Relaxed structures from a DFT study of these cases:
- a 2-atom Ti cluster on bare θ-TaN(0001), ending in Ta
- a single Ti adatom on bare θ-TaN(0001), ending in Ta
- a 3-atom Ti cluster on bare θ-TaN(0001), ending in Ta
- a 4-atom Ti cluster on bare θ-TaN(0001), ending in Ta
- a 5-atom Ti cluster on bare θ-TaN(0001), ending in Ta
- a 6-atom Ti cluster on bare θ-TaN(0001), ending in Ta

They can include metastable forms and reference structures, such as a clean host or a free molecule. Learned potentials proposed many of the starting structures, and made any amorphous part.

A slab (N36Ta48Ti4), relaxed in PBEsol with the first 36 atoms held:
88
Lattice="10.1499 0 0 -5.0749 8.79 0 0 0 27.1" pbc="T T F"
Ta 0 0 2
Ta 5.075 0 2
Ta 2.537 1.465 2
Ta 7.612 1.465 2
Ta 0 2.93 2
Ta 5.075 2.93 2
Ta -2.538 4.395 2
Ta 2.537 4.395 2
Ta 0 5.86 2
Ta 5.075 5.86 2
Ta -2.538 7.325 2
Ta 2.537 7.325 2
N 3.383 0 3.44
N 8.458 0 3.44
N 0.846 1.465 3.44
N 5.921 1.465 3.44
N -1.692 2.93 3.44
N 3.383 2.93 3.44
N 0.846 4.395 3.44
N 5.921 4.395 3.44
N -1.692 5.86 3.44
N 3.383 5.86 3.44
N -4.229 7.325 3.44
N 0.846 7.325 3.44
Ta 0 0 4.88
Ta 5.075 0 4.88
Ta 2.537 1.465 4.88
Ta 7.612 1.465 4.88
Ta 0 2.93 4.88
Ta 5.075 2.93 4.88
Ta -2.538 4.395 4.88
Ta 2.537 4.395 4.88
Ta 0 5.86 4.88
Ta 5.075 5.86 4.88
Ta -2.538 7.325 4.88
Ta 2.537 7.325 4.88
N 0.846 1.467 6.315
N 5.919 1.466 6.313
N -1.691 2.932 6.316
N 3.385 2.934 6.316
N 0.846 4.397 6.318
N 5.921 4.396 6.32
N -1.693 5.859 6.319
N 3.384 5.859 6.319
N 0.845 7.322 6.316
N 5.92 7.322 6.316
N -1.694 8.788 6.313
N 3.382 8.786 6.314
Ta 2.538 1.47 7.748
Ta 7.61 1.467 7.743
Ta -0.004 8.788 7.747
Ta 5.074 8.789 7.745
Ta 0 2.938 7.755
Ta 5.076 2.935 7.759
Ta 2.538 4.401 7.763
Ta 7.611 4.394 7.763
Ta -0.002 5.859 7.763
Ta 5.076 5.858 7.765
Ta -2.539 7.319 7.757
Ta 2.537 7.32 7.758
N 0.855 1.486 9.144
N -1.707 8.77 9.139
N 3.374 8.779 9.148
N 5.907 1.474 9.157
N -1.69 2.941 9.163
N 3.398 2.955 9.16
N 0.854 4.41 9.174
N 5.919 4.395 9.185
N 3.39 5.847 9.184
N -1.699 5.86 9.184
N -4.219 7.307 9.164
N 0.83 7.313 9.164
Ta 0.027 0.038 10.601
Ta 7.623 1.444 10.58
Ta 2.565 1.488 10.59
Ta 0.024 2.928 10.648
Ta 5.103 2.926 10.645
Ta -2.528 4.389 10.643
Ta 2.555 4.378 10.642
Ta -0.023 5.848 10.646
Ta 5.079 5.852 10.64
Ta -2.554 7.33 10.639
Ta 2.497 7.324 10.644
Ta -0.043 8.779 10.582
Ti 6.547 0.211 12.731
Ti 1.062 1.278 12.757
Ti 3.92 8.198 12.847
Ti 8.75 2.157 12.883

A slab (N36Ta48Ti4, net moment 1 μB), relaxed in PBEsol with the first 36 atoms held:
88
Lattice="10.1499 0 0 -5.0749 8.79 0 0 0 27.1" pbc="T T F"
Ta 0 0 2
Ta 5.075 0 2
Ta 2.537 1.465 2
Ta 7.612 1.465 2
Ta 0 2.93 2
Ta 5.075 2.93 2
Ta -2.538 4.395 2
Ta 2.537 4.395 2
Ta 0 5.86 2
Ta 5.075 5.86 2
Ta -2.538 7.325 2
Ta 2.537 7.325 2
N 3.383 0 3.44
N 8.458 0 3.44
N 0.846 1.465 3.44
N 5.921 1.465 3.44
N -1.692 2.93 3.44
N 3.383 2.93 3.44
N 0.846 4.395 3.44
N 5.921 4.395 3.44
N -1.692 5.86 3.44
N 3.383 5.86 3.44
N -4.229 7.325 3.44
N 0.846 7.325 3.44
Ta 0 0 4.88
Ta 5.075 0 4.88
Ta 2.537 1.465 4.88
Ta 7.612 1.465 4.88
Ta 0 2.93 4.88
Ta 5.075 2.93 4.88
Ta -2.538 4.395 4.88
Ta 2.537 4.395 4.88
Ta 0 5.86 4.88
Ta 5.075 5.86 4.88
Ta -2.538 7.325 4.88
Ta 2.537 7.325 4.88
N 3.382 0 6.32
N 0.846 1.465 6.32
N 5.918 1.465 6.317
N -1.691 2.932 6.317
N 3.382 2.93 6.32
N 0.846 4.395 6.32
N 5.92 4.396 6.32
N -1.692 5.86 6.32
N 3.383 5.859 6.32
N -4.229 7.324 6.32
N 0.845 7.324 6.32
N 3.384 8.788 6.317
Ta 7.612 1.465 7.743
Ta 5.072 0 7.757
Ta 2.538 1.465 7.76
Ta 0.001 2.932 7.757
Ta 5.072 2.93 7.758
Ta -2.537 4.397 7.757
Ta 2.537 4.395 7.759
Ta -0.001 5.859 7.76
Ta 5.074 5.86 7.76
Ta -2.538 7.325 7.759
Ta 2.538 7.322 7.757
Ta -5.074 8.787 7.757
N 0.858 1.464 9.174
N 5.907 1.464 9.161
N -1.686 2.94 9.162
N 3.369 2.93 9.175
N 0.853 4.405 9.175
N 5.913 4.404 9.174
N 3.388 5.848 9.174
N -1.687 5.871 9.174
N -4.222 7.313 9.174
N 0.839 7.312 9.174
N -1.706 8.789 9.173
N 3.389 8.778 9.161
Ta 2.523 1.463 10.64
Ta 7.612 1.465 10.587
Ta 0.013 2.943 10.618
Ta 5.057 2.933 10.619
Ta -2.533 4.414 10.616
Ta 2.537 4.394 10.633
Ta 5.08 5.846 10.64
Ta 0.007 5.872 10.639
Ta -2.539 7.324 10.633
Ta 2.542 7.308 10.619
Ta -5.062 8.776 10.617
Ta -0.019 8.785 10.617
Ti 6.824 0.128 12.877
Ti 9.17 1.454 12.876
Ti 6.85 2.823 12.877
Ti 7.611 1.467 14.889

A slab (N36Ta48Ti4, net moment 0.5 μB), relaxed in PBEsol with the first 36 atoms held:
88
Lattice="10.1499 0 0 -5.0749 8.79 0 0 0 27.1" pbc="T T F"
Ta 0 0 2
Ta 5.075 0 2
Ta 2.537 1.465 2
Ta 7.612 1.465 2
Ta 0 2.93 2
Ta 5.075 2.93 2
Ta -2.538 4.395 2
Ta 2.537 4.395 2
Ta 0 5.86 2
Ta 5.075 5.86 2
Ta -2.538 7.325 2
Ta 2.537 7.325 2
N 3.383 0 3.44
N 8.458 0 3.44
N 0.846 1.465 3.44
N 5.921 1.465 3.44
N -1.692 2.93 3.44
N 3.383 2.93 3.44
N 0.846 4.395 3.44
N 5.921 4.395 3.44
N -1.692 5.86 3.44
N 3.383 5.86 3.44
N -4.229 7.325 3.44
N 0.846 7.325 3.44
Ta 0 0 4.88
Ta 5.075 0 4.88
Ta 2.537 1.465 4.88
Ta 7.612 1.465 4.88
Ta 0 2.93 4.88
Ta 5.075 2.93 4.88
Ta -2.538 4.395 4.88
Ta 2.537 4.395 4.88
Ta 0 5.86 4.88
Ta 5.075 5.86 4.88
Ta -2.538 7.325 4.88
Ta 2.537 7.325 4.88
N 3.381 0 6.32
N 8.461 0.001 6.314
N 0.848 1.464 6.316
N 5.916 1.466 6.317
N 3.383 2.929 6.32
N 8.456 2.931 6.316
N 0.849 4.394 6.315
N 5.919 4.396 6.319
N -1.695 5.86 6.317
N 3.386 5.859 6.317
N -4.228 7.325 6.319
N 0.845 7.327 6.314
Ta 7.609 1.466 7.748
Ta 0.001 2.93 7.746
Ta -0.001 5.863 7.744
Ta 2.541 7.327 7.747
Ta 5.071 0.001 7.759
Ta 2.538 1.463 7.766
Ta 5.069 2.933 7.764
Ta 2.542 4.393 7.758
Ta 7.605 4.399 7.758
Ta 5.075 5.86 7.764
Ta -2.537 7.326 7.764
Ta -5.069 8.789 7.757
N 8.479 0.003 9.14
N 8.434 2.933 9.146
N 0.86 4.398 9.149
N 3.383 0.001 9.187
N 0.856 1.445 9.165
N 5.892 1.464 9.16
N 3.392 2.917 9.185
N 5.903 4.395 9.176
N -1.704 5.865 9.165
N 3.401 5.869 9.165
N -4.226 7.331 9.185
N 0.844 7.342 9.159
Ta 0.003 0.015 10.639
Ta 7.572 1.448 10.591
Ta 2.544 1.457 10.64
Ta -0.048 2.921 10.599
Ta 5.083 2.905 10.644
Ta 2.561 4.432 10.647
Ta 0.012 5.841 10.579
Ta 5.098 5.877 10.649
Ta -2.542 7.314 10.644
Ta 2.568 7.36 10.582
Ta -0.01 8.765 10.643
Ta 7.599 4.37 10.658
Ti 1.609 6.152 12.735
Ti 8.544 2.641 12.76
Ti 1.114 3.616 12.85
Ti -1.14 5.21 12.898

A slab (N36Ta48Ti4), relaxed in PBEsol with the first 36 atoms held:
88
Lattice="10.1499 0 0 -5.0749 8.79 0 0 0 27.1" pbc="T T F"
Ta 0 0 2
Ta 5.075 0 2
Ta 2.537 1.465 2
Ta 7.612 1.465 2
Ta 0 2.93 2
Ta 5.075 2.93 2
Ta -2.538 4.395 2
Ta 2.537 4.395 2
Ta 0 5.86 2
Ta 5.075 5.86 2
Ta -2.538 7.325 2
Ta 2.537 7.325 2
N 3.383 0 3.44
N 8.458 0 3.44
N 0.846 1.465 3.44
N 5.921 1.465 3.44
N -1.692 2.93 3.44
N 3.383 2.93 3.44
N 0.846 4.395 3.44
N 5.921 4.395 3.44
N -1.692 5.86 3.44
N 3.383 5.86 3.44
N -4.229 7.325 3.44
N 0.846 7.325 3.44
Ta 0 0 4.88
Ta 5.075 0 4.88
Ta 2.537 1.465 4.88
Ta 7.612 1.465 4.88
Ta 0 2.93 4.88
Ta 5.075 2.93 4.88
Ta -2.538 4.395 4.88
Ta 2.537 4.395 4.88
Ta 0 5.86 4.88
Ta 5.075 5.86 4.88
Ta -2.538 7.325 4.88
Ta 2.537 7.325 4.88
N 3.383 0.002 6.32
N 8.461 0 6.315
N 0.847 1.464 6.32
N 5.917 1.465 6.317
N -1.69 2.931 6.314
N 3.381 2.929 6.32
N 0.847 4.392 6.317
N 5.92 4.393 6.314
N -1.694 5.862 6.314
N 3.382 5.858 6.316
N -4.228 7.328 6.317
N 0.844 7.328 6.315
Ta 7.612 1.467 7.744
Ta -0.002 5.859 7.744
Ta 5.076 5.859 7.744
Ta 2.537 7.325 7.749
Ta 0.002 0.002 7.765
Ta 5.071 0.001 7.764
Ta 2.537 1.465 7.768
Ta 0.006 2.928 7.76
Ta 5.07 2.926 7.76
Ta -2.538 4.395 7.75
Ta 2.538 4.392 7.765
Ta -2.539 7.331 7.76
N -1.676 2.953 9.146
N 5.932 4.37 9.146
N -1.72 5.862 9.146
N 0.846 1.468 9.189
N 5.896 1.466 9.168
N 3.385 2.929 9.189
N 0.857 4.373 9.168
N 3.375 5.853 9.157
N -4.216 7.346 9.168
N 0.843 7.335 9.157
N -1.694 8.789 9.189
N 3.393 8.787 9.157
Ta 2.537 1.465 10.635
Ta 7.619 1.5 10.558
Ta -0.004 2.919 10.642
Ta 5.067 2.939 10.642
Ta -2.538 4.395 10.628
Ta -0.033 5.848 10.558
Ta 5.101 5.837 10.559
Ta -2.526 7.327 10.642
Ta 2.537 7.325 10.627
Ta 2.535 4.417 10.662
Ta 0.02 8.781 10.661
Ta 5.057 8.777 10.662
Ti 7.611 0.37 12.76
Ti 0.948 6.41 12.76
Ti 4.124 6.411 12.76
Ti 2.534 7.33 14.265

A slab (N36Ta48Ti4, net moment 4.9 μB), relaxed in r2SCAN+rVV10 with the first 36 atoms held:
88
Lattice="10.1499 0 0 -5.0749 8.79 0 0 0 27.1" pbc="T T F"
Ta 0 0 2
Ta 5.075 0 2
Ta 2.537 1.465 2
Ta 7.612 1.465 2
Ta 0 2.93 2
Ta 5.075 2.93 2
Ta -2.538 4.395 2
Ta 2.537 4.395 2
Ta 0 5.86 2
Ta 5.075 5.86 2
Ta -2.538 7.325 2
Ta 2.537 7.325 2
N 3.383 0 3.44
N 8.458 0 3.44
N 0.846 1.465 3.44
N 5.921 1.465 3.44
N -1.692 2.93 3.44
N 3.383 2.93 3.44
N 0.846 4.395 3.44
N 5.921 4.395 3.44
N -1.692 5.86 3.44
N 3.383 5.86 3.44
N -4.229 7.325 3.44
N 0.846 7.325 3.44
Ta 0 0 4.88
Ta 5.075 0 4.88
Ta 2.537 1.465 4.88
Ta 7.612 1.465 4.88
Ta 0 2.93 4.88
Ta 5.075 2.93 4.88
Ta -2.538 4.395 4.88
Ta 2.537 4.395 4.88
Ta 0 5.86 4.88
Ta 5.075 5.86 4.88
Ta -2.538 7.325 4.88
Ta 2.537 7.325 4.88
N 3.382 0 6.326
N 8.462 0.001 6.317
N 0.848 1.465 6.324
N 5.915 1.466 6.321
N -1.692 2.933 6.32
N 3.382 2.929 6.325
N 0.848 4.394 6.323
N 5.92 4.396 6.325
N -1.694 5.86 6.325
N 3.386 5.858 6.322
N -4.228 7.325 6.326
N 0.844 7.325 6.32
Ta 7.608 1.467 7.75
Ta 0.006 0 7.77
Ta 5.07 0 7.769
Ta 2.537 1.463 7.777
Ta 0.002 2.93 7.764
Ta 5.069 2.933 7.774
Ta 2.539 4.392 7.77
Ta 7.608 4.399 7.77
Ta 0 5.86 7.763
Ta 5.077 5.861 7.774
Ta -2.537 7.325 7.777
Ta 2.541 7.326 7.752
N 8.477 0.005 9.146
N 0.852 1.452 9.192
N 5.891 1.467 9.171
N 3.393 2.917 9.202
N 8.437 2.931 9.161
N 0.855 4.396 9.178
N 5.909 4.396 9.194
N -1.701 5.867 9.191
N 3.4 5.868 9.176
N -4.227 7.329 9.207
N 0.844 7.342 9.174
N -1.689 8.788 9.203
Ta 7.565 1.439 10.594
Ta 0.026 5.859 10.63
Ta 2.582 7.362 10.595
Ta 0.005 0.01 10.674
Ta 2.539 1.452 10.664
Ta -0.077 2.915 10.652
Ta 5.079 2.908 10.675
Ta 2.579 4.417 10.666
Ta 7.593 4.382 10.681
Ta 5.099 5.876 10.676
Ta -2.532 7.316 10.673
Ta -0.011 8.765 10.675
Ti 8.361 2.516 12.798
Ti 1.818 6.159 12.762
Ti 1.226 3.449 12.876
Ti -1.069 5.188 12.921

A slab (N36Ta48Ti4, net moment 0.8 μB), relaxed in RPBE with the first 36 atoms held:
88
Lattice="10.1499 0 0 -5.0749 8.79 0 0 0 27.1" pbc="T T F"
Ta 0 0 2
Ta 5.075 0 2
Ta 2.537 1.465 2
Ta 7.612 1.465 2
Ta 0 2.93 2
Ta 5.075 2.93 2
Ta -2.538 4.395 2
Ta 2.537 4.395 2
Ta 0 5.86 2
Ta 5.075 5.86 2
Ta -2.538 7.325 2
Ta 2.537 7.325 2
N 3.383 0 3.44
N 8.458 0 3.44
N 0.846 1.465 3.44
N 5.921 1.465 3.44
N -1.692 2.93 3.44
N 3.383 2.93 3.44
N 0.846 4.395 3.44
N 5.921 4.395 3.44
N -1.692 5.86 3.44
N 3.383 5.86 3.44
N -4.229 7.325 3.44
N 0.846 7.325 3.44
Ta 0 0 4.88
Ta 5.075 0 4.88
Ta 2.537 1.465 4.88
Ta 7.612 1.465 4.88
Ta 0 2.93 4.88
Ta 5.075 2.93 4.88
Ta -2.538 4.395 4.88
Ta 2.537 4.395 4.88
Ta 0 5.86 4.88
Ta 5.075 5.86 4.88
Ta -2.538 7.325 4.88
Ta 2.537 7.325 4.88
N 3.382 0 6.348
N 8.461 0.001 6.34
N 0.848 1.465 6.345
N 5.916 1.466 6.344
N -1.693 2.932 6.344
N 3.383 2.929 6.347
N 0.848 4.394 6.344
N 5.919 4.396 6.347
N -1.694 5.86 6.346
N 3.385 5.858 6.345
N -4.228 7.325 6.347
N 0.844 7.326 6.342
Ta 0.005 -0.001 7.811
Ta 5.071 0 7.813
Ta 2.537 1.463 7.821
Ta 7.609 1.467 7.799
Ta 0.001 2.931 7.806
Ta 5.07 2.933 7.818
Ta 2.54 4.393 7.814
Ta 7.608 4.399 7.814
Ta -0.001 5.861 7.804
Ta 5.076 5.86 7.818
Ta -2.537 7.325 7.82
Ta 2.54 7.326 7.799
N 8.476 0.004 9.216
N 5.893 1.465 9.239
N 8.437 2.932 9.234
N 0.858 4.397 9.241
N 3.4 5.867 9.245
N 0.844 7.34 9.242
N 3.384 0.001 9.271
N 0.853 1.45 9.252
N 3.392 2.919 9.269
N 5.908 4.396 9.26
N -1.703 5.866 9.254
N -4.227 7.33 9.27
Ta 7.569 1.444 10.691
Ta -0.053 2.917 10.73
Ta 0.016 5.849 10.708
Ta 2.574 7.36 10.683
Ta 0.004 0.013 10.752
Ta 2.542 1.457 10.751
Ta 5.08 2.906 10.757
Ta 2.568 4.424 10.762
Ta 7.594 4.376 10.772
Ta 5.096 5.877 10.759
Ta -2.541 7.316 10.757
Ta -0.011 8.766 10.757
Ti 8.469 2.593 12.929
Ti 1.68 6.168 12.899
Ti 1.155 3.566 13.031
Ti -1.127 5.211 13.071

A slab (N36Ta48Ti4, net moment 7.1 μB), relaxed in r2SCAN+rVV10 with the first 36 atoms held:
88
Lattice="10.1499 0 0 -5.0749 8.79 0 0 0 27.1" pbc="T T F"
Ta 0 0 2
Ta 5.075 0 2
Ta 2.537 1.465 2
Ta 7.612 1.465 2
Ta 0 2.93 2
Ta 5.075 2.93 2
Ta -2.538 4.395 2
Ta 2.537 4.395 2
Ta 0 5.86 2
Ta 5.075 5.86 2
Ta -2.538 7.325 2
Ta 2.537 7.325 2
N 3.383 0 3.44
N 8.458 0 3.44
N 0.846 1.465 3.44
N 5.921 1.465 3.44
N -1.692 2.93 3.44
N 3.383 2.93 3.44
N 0.846 4.395 3.44
N 5.921 4.395 3.44
N -1.692 5.86 3.44
N 3.383 5.86 3.44
N -4.229 7.325 3.44
N 0.846 7.325 3.44
Ta 0 0 4.88
Ta 5.075 0 4.88
Ta 2.537 1.465 4.88
Ta 7.612 1.465 4.88
Ta 0 2.93 4.88
Ta 5.075 2.93 4.88
Ta -2.538 4.395 4.88
Ta 2.537 4.395 4.88
Ta 0 5.86 4.88
Ta 5.075 5.86 4.88
Ta -2.538 7.325 4.88
Ta 2.537 7.325 4.88
N 3.384 0.002 6.328
N 8.461 -0.001 6.322
N 0.847 1.464 6.328
N 5.917 1.464 6.324
N -1.69 2.932 6.322
N 3.382 2.929 6.328
N 0.848 4.392 6.324
N 5.921 4.392 6.322
N -1.694 5.861 6.322
N 3.381 5.858 6.323
N -4.228 7.329 6.324
N 0.845 7.328 6.323
Ta 0.003 0.002 7.776
Ta 5.071 0.002 7.776
Ta 2.537 1.465 7.779
Ta 7.613 1.466 7.756
Ta 0.005 2.928 7.772
Ta 5.071 2.927 7.772
Ta -2.538 4.395 7.763
Ta 2.537 4.391 7.776
Ta -0.001 5.86 7.757
Ta 5.075 5.859 7.756
Ta -2.539 7.33 7.772
Ta 2.537 7.325 7.762
N 8.47 0.001 9.176
N 0.847 1.469 9.207
N 5.899 1.466 9.188
N 3.387 2.927 9.206
N -1.678 2.95 9.169
N 0.854 4.377 9.189
N 5.932 4.373 9.168
N 3.376 5.849 9.176
N -1.716 5.862 9.169
N -4.218 7.343 9.188
N 0.841 7.334 9.177
N -1.695 8.788 9.207
Ta 7.623 1.503 10.577
Ta -0.041 5.85 10.579
Ta 5.103 5.834 10.578
Ta 2.538 1.464 10.665
Ta -0.002 2.926 10.67
Ta 5.069 2.931 10.671
Ta -2.538 4.396 10.664
Ta 2.542 4.409 10.691
Ta -2.529 7.326 10.672
Ta 2.538 7.326 10.653
Ta 0.011 8.779 10.691
Ta 5.06 8.788 10.691
Ti 7.432 0.275 12.85
Ti 4.177 6.609 12.847
Ti 1.158 6.282 12.853
Ti 2.581 7.348 14.579

A slab (N36Ta48Ti4, net moment 0.8 μB), relaxed in RPBE with the first 36 atoms held:
88
Lattice="10.1499 0 0 -5.0749 8.79 0 0 0 27.1" pbc="T T F"
Ta 0 0 2
Ta 5.075 0 2
Ta 2.537 1.465 2
Ta 7.612 1.465 2
Ta 0 2.93 2
Ta 5.075 2.93 2
Ta -2.538 4.395 2
Ta 2.537 4.395 2
Ta 0 5.86 2
Ta 5.075 5.86 2
Ta -2.538 7.325 2
Ta 2.537 7.325 2
N 3.383 0 3.44
N 8.458 0 3.44
N 0.846 1.465 3.44
N 5.921 1.465 3.44
N -1.692 2.93 3.44
N 3.383 2.93 3.44
N 0.846 4.395 3.44
N 5.921 4.395 3.44
N -1.692 5.86 3.44
N 3.383 5.86 3.44
N -4.229 7.325 3.44
N 0.846 7.325 3.44
Ta 0 0 4.88
Ta 5.075 0 4.88
Ta 2.537 1.465 4.88
Ta 7.612 1.465 4.88
Ta 0 2.93 4.88
Ta 5.075 2.93 4.88
Ta -2.538 4.395 4.88
Ta 2.537 4.395 4.88
Ta 0 5.86 4.88
Ta 5.075 5.86 4.88
Ta -2.538 7.325 4.88
Ta 2.537 7.325 4.88
N 3.383 0.002 6.348
N 8.46 -0.001 6.344
N 0.847 1.464 6.348
N 5.917 1.465 6.345
N -1.69 2.931 6.342
N 3.382 2.929 6.348
N 0.847 4.392 6.345
N 5.92 4.393 6.343
N -1.693 5.862 6.343
N 3.381 5.858 6.344
N -4.228 7.328 6.345
N 0.845 7.327 6.344
Ta 0.002 0.002 7.819
Ta 5.072 0.001 7.819
Ta 2.537 1.465 7.823
Ta 7.612 1.466 7.8
Ta 0.005 2.928 7.815
Ta 5.071 2.926 7.815
Ta -2.538 4.395 7.806
Ta 2.538 4.393 7.819
Ta -0.001 5.86 7.8
Ta 5.075 5.86 7.8
Ta -2.539 7.33 7.815
Ta 2.537 7.325 7.808
N -1.678 2.951 9.23
N 0.857 4.374 9.25
N 5.932 4.373 9.23
N -1.717 5.862 9.23
N 3.374 5.854 9.244
N 0.845 7.336 9.244
N 3.393 8.785 9.243
N 0.846 1.468 9.273
N 5.897 1.467 9.25
N 3.385 2.93 9.273
N -4.216 7.345 9.251
N -1.694 8.789 9.273
Ta 2.537 1.466 10.747
Ta 7.618 1.498 10.667
Ta -2.538 4.395 10.744
Ta -0.029 5.848 10.667
Ta 5.1 5.839 10.667
Ta -0.002 2.92 10.756
Ta 5.067 2.938 10.756
Ta 2.532 4.414 10.775
Ta -2.526 7.327 10.757
Ta 2.537 7.325 10.752
Ta 0.018 8.785 10.775
Ta 5.062 8.777 10.775
Ti 7.602 0.407 12.948
Ti 4.152 6.417 12.949
Ti 0.919 6.408 12.951
Ti 2.524 7.358 14.545

A slab (N36Ta48Ti5), relaxed in PBEsol with the first 36 atoms held:
89
Lattice="10.1499 0 0 -5.0749 8.79 0 0 0 27.1" pbc="T T F"
Ta 0 0 2
Ta 5.075 0 2
Ta 2.537 1.465 2
Ta 7.612 1.465 2
Ta 0 2.93 2
Ta 5.075 2.93 2
Ta -2.538 4.395 2
Ta 2.537 4.395 2
Ta 0 5.86 2
Ta 5.075 5.86 2
Ta -2.538 7.325 2
Ta 2.537 7.325 2
N 3.383 0 3.44
N 8.458 0 3.44
N 0.846 1.465 3.44
N 5.921 1.465 3.44
N -1.692 2.93 3.44
N 3.383 2.93 3.44
N 0.846 4.395 3.44
N 5.921 4.395 3.44
N -1.692 5.86 3.44
N 3.383 5.86 3.44
N -4.229 7.325 3.44
N 0.846 7.325 3.44
Ta 0 0 4.88
Ta 5.075 0 4.88
Ta 2.537 1.465 4.88
Ta 7.612 1.465 4.88
Ta 0 2.93 4.88
Ta 5.075 2.93 4.88
Ta -2.538 4.395 4.88
Ta 2.537 4.395 4.88
Ta 0 5.86 4.88
Ta 5.075 5.86 4.88
Ta -2.538 7.325 4.88
Ta 2.537 7.325 4.88
N 8.457 0.002 6.321
N 0.845 1.463 6.318
N 5.923 1.465 6.321
N 3.386 2.928 6.318
N 8.457 2.929 6.319
N 0.848 4.393 6.316
N 5.919 4.393 6.318
N -1.694 5.861 6.316
N 3.38 5.861 6.316
N 0.847 7.327 6.316
N 5.917 7.327 6.318
N -1.69 8.788 6.316
Ta 0.001 5.861 7.742
Ta 5.08 0.003 7.759
Ta 10.146 -0.001 7.763
Ta 2.54 1.459 7.752
Ta 7.612 1.465 7.765
Ta -0.001 2.924 7.752
Ta 5.076 2.927 7.763
Ta 2.539 4.394 7.753
Ta 7.607 4.391 7.752
Ta 5.068 5.859 7.752
Ta -2.539 7.326 7.753
Ta 2.537 7.331 7.759
N 0.864 4.38 9.15
N -1.714 5.869 9.15
N 8.455 0.006 9.192
N 0.843 1.447 9.174
N 5.928 1.465 9.192
N 3.402 2.913 9.165
N 8.455 2.925 9.169
N 5.907 4.383 9.174
N 3.361 5.871 9.153
N 0.859 7.349 9.16
N 5.896 7.333 9.165
N -1.671 8.777 9.153
Ta 5.089 0.002 10.634
Ta 2.575 1.422 10.591
Ta 0.022 2.946 10.619
Ta 2.564 4.338 10.645
Ta -2.535 4.423 10.619
Ta -0.004 5.854 10.574
Ta 5.019 5.871 10.591
Ta -2.6 7.32 10.645
Ta 2.532 7.338 10.634
Ta 10.13 0.024 10.658
Ta 7.626 1.489 10.652
Ta 5.105 2.925 10.658
Ti 1.678 2.599 12.75
Ti 1.181 5.147 12.825
Ti 6.487 5.683 12.75
Ti -1.208 6.526 12.825
Ti -1.183 3.811 12.927

A slab (N36Ta48Ti5), relaxed in PBEsol with the first 36 atoms held:
89
Lattice="10.1499 0 0 -5.0749 8.79 0 0 0 27.1" pbc="T T F"
Ta 0 0 2
Ta 5.075 0 2
Ta 2.537 1.465 2
Ta 7.612 1.465 2
Ta 0 2.93 2
Ta 5.075 2.93 2
Ta -2.538 4.395 2
Ta 2.537 4.395 2
Ta 0 5.86 2
Ta 5.075 5.86 2
Ta -2.538 7.325 2
Ta 2.537 7.325 2
N 3.383 0 3.44
N 8.458 0 3.44
N 0.846 1.465 3.44
N 5.921 1.465 3.44
N -1.692 2.93 3.44
N 3.383 2.93 3.44
N 0.846 4.395 3.44
N 5.921 4.395 3.44
N -1.692 5.86 3.44
N 3.383 5.86 3.44
N -4.229 7.325 3.44
N 0.846 7.325 3.44
Ta 0 0 4.88
Ta 5.075 0 4.88
Ta 2.537 1.465 4.88
Ta 7.612 1.465 4.88
Ta 0 2.93 4.88
Ta 5.075 2.93 4.88
Ta -2.538 4.395 4.88
Ta 2.537 4.395 4.88
Ta 0 5.86 4.88
Ta 5.075 5.86 4.88
Ta -2.538 7.325 4.88
Ta 2.537 7.325 4.88
N 8.46 -0.001 6.316
N 0.844 1.467 6.316
N 5.923 1.468 6.311
N -1.692 2.931 6.317
N 3.381 2.932 6.316
N 0.843 4.396 6.317
N 5.922 4.396 6.317
N -1.693 5.859 6.32
N 3.385 5.859 6.316
N -4.227 7.323 6.317
N 0.847 7.321 6.313
N -1.696 8.789 6.313
Ta -0.003 8.786 7.735
Ta 0.003 0 7.757
Ta 2.531 1.465 7.753
Ta 7.614 1.466 7.75
Ta -0.006 2.933 7.763
Ta 5.074 2.932 7.75
Ta -2.537 4.396 7.767
Ta 2.536 4.398 7.757
Ta -0.003 5.86 7.761
Ta 5.08 5.857 7.763
Ta -2.537 7.323 7.761
Ta 2.541 7.32 7.753
N 5.92 1.464 9.13
N 0.834 1.488 9.159
N -1.683 2.943 9.177
N 3.37 2.935 9.158
N 0.815 4.392 9.17
N 5.927 4.409 9.177
N -1.695 5.854 9.181
N 3.409 5.861 9.159
N 0.844 7.319 9.156
N 5.933 7.297 9.17
N -1.696 8.786 9.156
N 3.394 8.781 9.158
Ta 5.091 0.028 10.556
Ta 7.609 1.437 10.628
Ta 2.536 1.499 10.636
Ta -0.002 2.935 10.649
Ta 5.052 2.913 10.628
Ta 2.492 4.411 10.605
Ta 7.602 4.378 10.646
Ta -0.018 5.885 10.646
Ta 5.08 5.861 10.649
Ta -2.507 7.322 10.646
Ta 2.567 7.34 10.636
Ta -5.039 8.759 10.605
Ti 8.618 0.143 12.771
Ti 3.427 3.14 12.771
Ti 3.724 0.468 12.855
Ti 6.145 1.854 12.894
Ti 1.08 7.855 12.855
